Relaxed surfaces of Zn3Se2S (Cc)

Miller indices refer to the conventional cell with roughly a = 6.8 Å, b = 11.8 Å, c = 6.8 Å, beta = 109.5°. A slab's termination, or an adsorbate's site, needn't be the most stable one. Unless it was free, the lattice is the bulk crystal's, which may come from another functional.

A (010) slab (4 S, 8 Se and 12 Zn atoms), relaxed in r2SCAN+rVV10 with the first 8 atoms held:
24
Lattice="6.7934 0 0 2.2623 6.4081 0 0 0 23.8393" pbc="T T F"
Zn 4.526 3.201 10.905
Zn 6.741 0.117 10.976
S 6.744 2.448 10.951
Se 4.482 5.647 10.983
Se 3.354 2.449 12.912
Zn 7.842 3.223 12.856
Zn 3.314 0.019 13.017
Se 7.882 5.653 12.961
Se 4.575 5.695 6.845
Se 6.825 2.523 6.901
Zn 0.254 0.246 7.477
Zn 4.738 3.441 7.564
Zn 3.302 0.085 8.921
S 3.327 2.431 9.045
Zn 7.878 3.17 8.999
Se 7.847 5.627 9.038
Se 6.721 2.424 14.872
S 4.461 5.637 14.919
Zn 4.431 3.288 14.984
Zn 9.031 6.389 15.031
Zn 3.675 0.224 16.358
Zn 1.392 3.509 16.408
S 7.917 5.688 16.924
Se 3.435 2.491 17.054

A (010) slab (4 S, 8 Se and 12 Zn atoms), relaxed in r2SCAN+rVV10:
24
Lattice="6.7934 0 0 2.2623 6.4081 0 0 0 23.8887" pbc="T T F"
Se 3.382 2.475 6.839
S 7.875 5.643 6.908
Zn 3.648 0.197 7.457
Zn 1.323 3.473 7.487
Zn 8.911 6.381 8.825
Zn 4.351 3.157 8.96
Se 4.412 5.601 9.017
Se 6.675 2.396 9.059
S 3.29 2.408 10.941
Se 7.827 5.608 10.916
Zn 3.285 0.071 11.01
Zn 7.859 3.159 11.084
Zn 4.462 3.159 12.805
Zn 6.681 0.071 12.878
S 6.687 2.408 12.947
Se 4.43 5.608 12.972
Se 3.279 2.396 14.83
Zn 7.747 3.157 14.929
Se 7.809 5.601 14.872
Zn 5.515 6.381 15.064
Zn 0.251 0.197 16.431
Zn 4.72 3.473 16.402
Se 6.779 2.475 17.05
S 4.478 5.643 16.981

A (101) slab (12 S, 24 Se and 36 Zn atoms), relaxed in r2SCAN+rVV10 with the first 24 atoms held:
72
Lattice="11.0937 0 0 0 11.7719 0 0 0 23.8772" pbc="T T F"
Zn 8.344 0.982 10.894
Zn 2.797 4.904 10.894
Zn 2.77 0.912 11.021
Se 1.379 2.919 10.958
Se 6.926 2.967 10.958
Zn 8.317 4.974 11.021
S 6.919 6.843 10.955
Se 1.372 6.876 10.961
Zn 8.263 8.748 10.956
Zn 2.716 8.91 10.956
S 1.372 10.815 10.955
Se 6.919 10.782 10.961
S 4.145 0.957 12.917
Se 9.692 0.99 12.923
Zn 5.489 2.862 12.919
Zn 11.036 3.024 12.919
Se 4.145 4.896 12.923
S 9.692 4.929 12.917
Zn 5.57 6.868 12.856
Se 9.698 8.804 12.92
Se 4.152 8.853 12.92
Zn 0.023 10.79 12.856
Zn 11.089 6.798 12.983
Zn 5.543 10.86 12.983
Se 6.837 2.896 6.831
Se 1.29 2.99 6.831
Se 6.77 6.88 6.857
Se 1.223 10.777 6.857
S 1.349 6.834 6.962
S 6.896 10.824 6.962
Zn 7.988 0.94 7.548
Zn 2.38 0.983 7.456
Zn 2.441 4.946 7.548
Zn 7.927 4.903 7.456
Zn 2.35 8.784 7.473
Zn 7.897 8.874 7.473
Zn 0.01 2.878 8.897
Zn 5.557 3.008 8.897
Zn 0.058 6.862 8.868
Zn 5.605 10.795 8.868
Se 4.172 0.99 9.023
S 9.737 0.973 9.016
S 4.19 4.913 9.016
Se 9.718 4.896 9.023
Zn 5.587 6.805 8.987
Se 4.179 8.819 9.003
Se 9.726 8.839 9.003
Zn 0.04 10.853 8.987
Zn 2.866 0.984 14.903
Se 6.949 2.932 14.875
Se 1.402 2.954 14.875
Zn 8.413 4.902 14.903
S 1.391 6.859 14.867
Se 6.967 6.877 14.851
Se 1.42 10.781 14.851
S 6.937 10.799 14.867
Zn 8.319 0.914 14.995
Zn 2.772 4.972 14.995
Zn 2.781 8.752 14.979
Zn 8.328 8.906 14.979
Zn 10.665 2.873 16.402
Zn 5.118 3.013 16.402
Zn 5.15 6.815 16.39
Zn 10.759 6.881 16.36
Zn 5.213 10.777 16.36
Zn 10.697 10.843 16.39
S 9.595 0.96 16.919
S 4.048 4.926 16.919
Se 4.065 0.981 17.017
Se 9.612 4.905 17.017
Se 4.061 8.812 17.047
Se 9.607 8.846 17.047

A (13-3) slab (12 S, 24 Se and 36 Zn atoms), relaxed in r2SCAN+rVV10 with the first 24 atoms held:
72
Lattice="11.7709 0 0 3.9259 11.0989 0 0 0 23.8919" pbc="T T F"
Zn 7.325 0.706 10.893
Zn 3.354 0.604 10.96
Zn 11.318 0.646 11.038
S 5.385 4.794 10.975
Se 9.304 4.808 10.97
Se 13.205 4.83 10.956
Zn 3.483 6.142 10.973
Zn 7.277 6.155 10.959
Zn 11.25 6.293 10.969
Se 9.307 10.344 10.981
S 5.362 10.377 10.951
Se 13.22 10.37 10.961
Se 3.419 2.033 12.931
S 11.271 2.018 12.936
Se 7.32 2.054 12.918
Zn 1.392 3.38 12.92
Zn 9.369 3.366 12.935
Zn 5.364 3.518 12.93
Se 3.422 7.569 12.942
Se 7.335 7.595 12.923
S 11.248 7.602 12.912
Zn 13.165 8.928 12.921
Zn 5.366 9.03 12.854
Zn 9.359 8.97 12.999
Se 9.34 4.732 6.841
Se 13.194 10.273 6.841
Se 5.36 4.646 6.865
Se 9.321 10.265 6.851
S 13.19 4.8 6.968
S 5.377 10.284 6.987
Zn 7.327 5.825 7.448
Zn 3.381 0.238 7.483
Zn 11.289 0.225 7.491
Zn 7.329 0.367 7.532
Zn 3.379 5.788 7.482
Zn 11.295 5.874 7.57
Zn 9.253 3.449 8.905
Zn 1.432 3.505 8.871
Zn 9.364 8.982 8.918
Zn 13.164 8.992 8.91
Se 11.254 2.047 9.029
Se 3.41 2.071 9.011
S 7.334 2.094 9.021
Zn 5.426 3.468 8.998
Se 3.415 7.612 9.017
Se 7.328 7.621 9.01
S 11.265 7.619 9.043
Zn 5.365 9.087 8.956
Zn 11.255 0.751 14.928
S 5.371 4.848 14.855
Se 9.302 4.844 14.875
Se 13.216 4.84 14.88
Zn 11.26 6.315 14.906
Se 5.382 10.409 14.866
S 9.305 10.374 14.872
Se 13.214 10.389 14.878
Zn 3.488 0.666 14.994
Zn 7.266 0.666 14.98
Zn 3.471 6.207 15.008
Zn 7.273 6.219 14.977
Zn 1.407 3.006 16.408
Zn 9.339 3.018 16.408
Zn 5.375 3.131 16.352
Zn 5.323 8.577 16.392
Zn 13.291 8.561 16.409
Zn 9.285 8.659 16.372
S 11.255 1.944 16.902
S 3.43 7.484 16.93
Se 7.317 1.954 17.044
Se 7.325 7.494 17.05
Se 11.259 7.51 17.024
Se 3.434 1.955 17.054

A (33-1) slab (12 S, 24 Se and 36 Zn atoms), relaxed in r2SCAN+rVV10 with the first 24 atoms held:
72
Lattice="6.7963 0 0 0.0055 19.2178 0 0 0 23.8789" pbc="T T F"
Zn 3.62 12.728 10.894
Zn 1.362 16.015 10.905
Zn 6.008 0 10.974
S 5.955 2.342 10.977
Zn 3.757 3.119 10.974
Se 3.689 5.551 10.98
Zn 1.373 6.318 11.023
Se 1.415 8.753 10.966
Zn 5.902 9.521 11.022
Se 5.931 11.956 10.958
Se 3.65 15.16 10.956
S 1.387 18.357 10.953
Se 2.513 2.347 12.918
Zn 0.226 3.202 12.867
S 0.251 5.544 12.915
Zn 4.878 6.405 12.936
S 4.824 8.747 12.939
Zn 2.626 9.524 12.936
Se 2.559 11.956 12.942
Se 0.284 15.158 12.928
Se 4.801 18.361 12.919
Zn 2.489 19.133 12.855
Zn 0.242 12.723 12.985
Zn 4.771 15.926 12.984
Se 5.995 2.455 6.843
S 3.685 5.613 6.947
Se 6.059 12.028 6.859
Se 3.742 15.167 6.868
Se 1.479 18.379 6.861
S 1.491 8.793 6.963
Zn 6.21 0.178 7.449
Zn 3.925 3.431 7.472
Zn 1.746 6.616 7.511
Zn 6.324 9.759 7.49
Zn 3.962 12.905 7.54
Zn 1.673 16.115 7.54
Zn 4.723 6.324 8.876
Zn 2.476 9.594 8.889
Zn 0.308 12.777 8.928
Zn 4.843 15.889 8.913
Se 2.507 2.313 9.031
Zn 0.186 3.091 8.977
Se 0.232 5.535 9.015
Se 4.77 8.759 8.998
S 2.505 11.938 9.003
S 0.266 15.13 9.036
Se 4.799 18.336 9.039
Zn 2.465 19.083 8.969
Se 5.926 2.326 14.876
Se 3.653 5.542 14.871
Zn 1.315 6.28 14.907
Se 1.359 8.731 14.859
Zn 5.855 9.588 14.903
S 5.887 11.943 14.857
S 3.656 15.138 14.882
Se 1.394 18.32 14.884
Zn 3.618 3.101 15.007
Zn 3.696 12.79 14.983
Zn 1.431 15.88 14.998
Zn 5.882 19.105 15.007
Zn 0.506 12.931 16.343
Zn 5.049 16.203 16.342
Zn 2.891 0.185 16.389
Zn 0.652 3.313 16.423
Zn 5.124 6.569 16.441
Zn 2.829 9.777 16.414
S 2.625 2.354 16.948
S 4.832 18.376 16.924
Se 4.919 8.856 17.03
Se 2.599 12.052 17.028
Se 0.289 15.191 17.03
Se 0.398 5.584 17.05
